Relaxed surfaces of GaTaO4 (P2/c)

Miller indices refer to the conventional cell with roughly a = 4.6 Å, b = 5.6 Å, c = 5.0 Å, beta = 90.2°. A slab's termination, or an adsorbate's site, needn't be the most stable one. Unless it was free, the lattice is the bulk crystal's, which may come from another functional.

A (010) slab with OH added as an adsorbate (8 Ga, 1 H, 33 O and 8 Ta atoms, net moment 1 μB), relaxed in r2SCAN with the first 24 atoms held:
50
Lattice="-4.5488 4.9656 0 -4.6409 -4.9656 0 0 0 24.7793" pbc="T T F"
O -5.798 -2.286 6.204
O -8.01 -0.197 6.204
O -3.415 -0.197 6.204
O -5.752 2.68 6.204
Ga -6.881 1.241 6.737
Ga -2.286 1.241 6.737
Ta -4.606 -1.241 7.243
Ta -4.56 3.724 7.243
O -3.563 -2.824 7.766
O -5.65 0.341 7.766
O -1.055 0.341 7.766
O -3.517 2.142 7.766
O -5.66 -2.101 8.966
O -8.147 -0.382 8.966
O -3.552 -0.382 8.966
O -5.614 2.865 8.966
Ta -4.629 -3.724 9.398
Ta -4.583 1.241 9.398
Ga -6.904 -1.241 10.196
Ga -2.309 -1.241 10.196
O -3.376 -2.873 10.528
O -5.837 0.39 10.528
O -1.242 0.39 10.528
O -3.33 2.093 10.528
O -5.869 -2.085 11.748
O -3.35 -0.362 11.698
O -7.963 -0.406 11.767
O -5.814 2.868 11.781
Ga -6.885 1.227 12.104
Ga -2.275 1.254 12.064
Ta -4.592 -1.2 12.845
Ta -4.591 3.739 12.918
O -3.576 -2.839 13.287
O -5.618 0.4 13.335
O -1.041 0.4 13.304
O -3.486 2.117 13.369
O -3.463 -0.323 14.371
O -5.606 -2.07 14.528
O -8.101 -0.285 14.465
O -5.56 2.836 14.63
Ta -4.587 -3.679 15.018
Ta -4.375 1.287 15.069
Ga -6.868 -1.162 15.473
Ga -2.342 -1.164 15.619
O -3.37 -2.718 16.068
O -1.116 0.252 16.07
O -5.902 0.361 16.105
O -3.281 2.436 16.102
O -3.806 0.002 16.718
H -3.668 0.525 17.519

A (010) slab with OH added as an adsorbate (8 Ga, 1 H, 33 O and 8 Ta atoms, net moment 1 μB), relaxed in r2SCAN with the first 24 atoms held:
50
Lattice="-4.5488 4.9656 0 -4.6409 -4.9656 0 0 0 24.7793" pbc="T T F"
O -5.798 -2.286 6.204
O -8.01 -0.197 6.204
O -3.415 -0.197 6.204
O -5.752 2.68 6.204
Ga -6.881 1.241 6.737
Ga -2.286 1.241 6.737
Ta -4.606 -1.241 7.243
Ta -4.56 3.724 7.243
O -3.563 -2.824 7.766
O -5.65 0.341 7.766
O -1.055 0.341 7.766
O -3.517 2.142 7.766
O -5.66 -2.101 8.966
O -8.147 -0.382 8.966
O -3.552 -0.382 8.966
O -5.614 2.865 8.966
Ta -4.629 -3.724 9.398
Ta -4.583 1.241 9.398
Ga -6.904 -1.241 10.196
Ga -2.309 -1.241 10.196
O -3.376 -2.873 10.528
O -5.837 0.39 10.528
O -1.242 0.39 10.528
O -3.33 2.093 10.528
O -5.853 -2.082 11.755
O -7.952 -0.402 11.767
O -3.351 -0.382 11.752
O -5.815 2.865 11.754
Ga -6.882 1.234 12.073
Ga -2.286 1.25 12.078
Ta -4.604 -1.219 12.89
Ta -4.574 3.712 12.898
O -3.569 -2.861 13.292
O -5.632 0.396 13.323
O -1.049 0.378 13.283
O -3.535 2.087 13.326
O -5.679 -2.119 14.487
O -8.144 -0.357 14.52
O -3.533 -0.37 14.569
O -5.628 2.84 14.565
Ta -4.608 -3.699 14.965
Ta -4.569 1.242 15.052
Ga -6.897 -1.236 15.548
Ga -2.322 -1.29 15.671
O -1.235 0.345 16.024
O -3.474 -2.761 16.068
O -5.77 0.197 16.09
O -3.375 2.285 16.092
O -1.682 -1.186 17.512
H -2.087 -0.44 17.98

A (010) slab (8 Ga, 32 O and 8 Ta atoms), relaxed in HSE06+D4 with the first 24 atoms held:
48
Lattice="-4.5488 4.9656 0 -4.6409 -4.9656 0 0 0 24.7793" pbc="T T F"
O -5.798 -2.286 6.204
O -8.01 -0.197 6.204
O -3.415 -0.197 6.204
O -5.752 2.68 6.204
Ga -6.881 1.241 6.737
Ga -2.286 1.241 6.737
Ta -4.606 -1.241 7.243
Ta -4.56 3.724 7.243
O -3.563 -2.824 7.766
O -5.65 0.341 7.766
O -1.055 0.341 7.766
O -3.517 2.142 7.766
O -5.66 -2.101 8.966
O -8.147 -0.382 8.966
O -3.552 -0.382 8.966
O -5.614 2.865 8.966
Ta -4.629 -3.724 9.398
Ta -4.583 1.241 9.398
Ga -6.904 -1.241 10.196
Ga -2.309 -1.241 10.196
O -3.376 -2.873 10.528
O -5.837 0.39 10.528
O -1.242 0.39 10.528
O -3.33 2.093 10.528
O -5.861 -2.093 11.733
O -7.947 -0.389 11.733
O -3.352 -0.389 11.733
O -5.815 2.872 11.733
Ga -6.881 1.241 12.066
Ga -2.286 1.241 12.066
Ta -4.606 -1.241 12.85
Ta -4.56 3.724 12.85
O -3.581 -2.862 13.282
O -5.632 0.379 13.282
O -1.037 0.379 13.282
O -3.535 2.104 13.282
O -5.668 -2.143 14.469
O -8.139 -0.339 14.469
O -3.544 -0.339 14.469
O -5.622 2.822 14.469
Ta -4.629 -3.724 14.989
Ta -4.583 1.241 14.989
Ga -6.904 -1.241 15.484
Ga -2.309 -1.241 15.484
O -3.439 -2.679 16.018
O -5.773 0.197 16.018
O -1.179 0.197 16.018
O -3.393 2.286 16.018

A (010) slab with OH added as an adsorbate (8 Ga, 1 H, 33 O and 8 Ta atoms, net moment 1 μB), relaxed in HSE06+D4 with the first 24 atoms held:
50
Lattice="-4.5488 4.9656 0 -4.6409 -4.9656 0 0 0 24.7793" pbc="T T F"
O -5.798 -2.286 6.204
O -8.01 -0.197 6.204
O -3.415 -0.197 6.204
O -5.752 2.68 6.204
Ga -6.881 1.241 6.737
Ga -2.286 1.241 6.737
Ta -4.606 -1.241 7.243
Ta -4.56 3.724 7.243
O -3.563 -2.824 7.766
O -5.65 0.341 7.766
O -1.055 0.341 7.766
O -3.517 2.142 7.766
O -5.66 -2.101 8.966
O -8.147 -0.382 8.966
O -3.552 -0.382 8.966
O -5.614 2.865 8.966
Ta -4.629 -3.724 9.398
Ta -4.583 1.241 9.398
Ga -6.904 -1.241 10.196
Ga -2.309 -1.241 10.196
O -3.376 -2.873 10.528
O -5.837 0.39 10.528
O -1.242 0.39 10.528
O -3.33 2.093 10.528
O -5.871 -2.086 11.73
O -3.351 -0.359 11.679
O -7.963 -0.406 11.752
O -5.814 2.869 11.765
Ga -2.276 1.255 12.045
Ga -6.885 1.228 12.09
Ta -4.594 -1.199 12.813
Ta -4.595 3.743 12.89
O -3.583 -2.835 13.256
O -5.613 0.399 13.307
O -1.036 0.401 13.272
O -3.489 2.121 13.34
O -3.466 -0.316 14.322
O -8.104 -0.28 14.425
O -5.601 -2.066 14.482
O -5.557 2.839 14.587
Ta -4.588 -3.676 14.976
Ta -4.374 1.29 15.019
Ga -6.874 -1.174 15.412
Ga -2.349 -1.158 15.565
O -3.374 -2.713 16.013
O -1.12 0.259 16.011
O -3.287 2.436 16.046
O -5.91 0.359 16.058
O -3.841 0.005 16.651
H -3.699 0.508 17.458
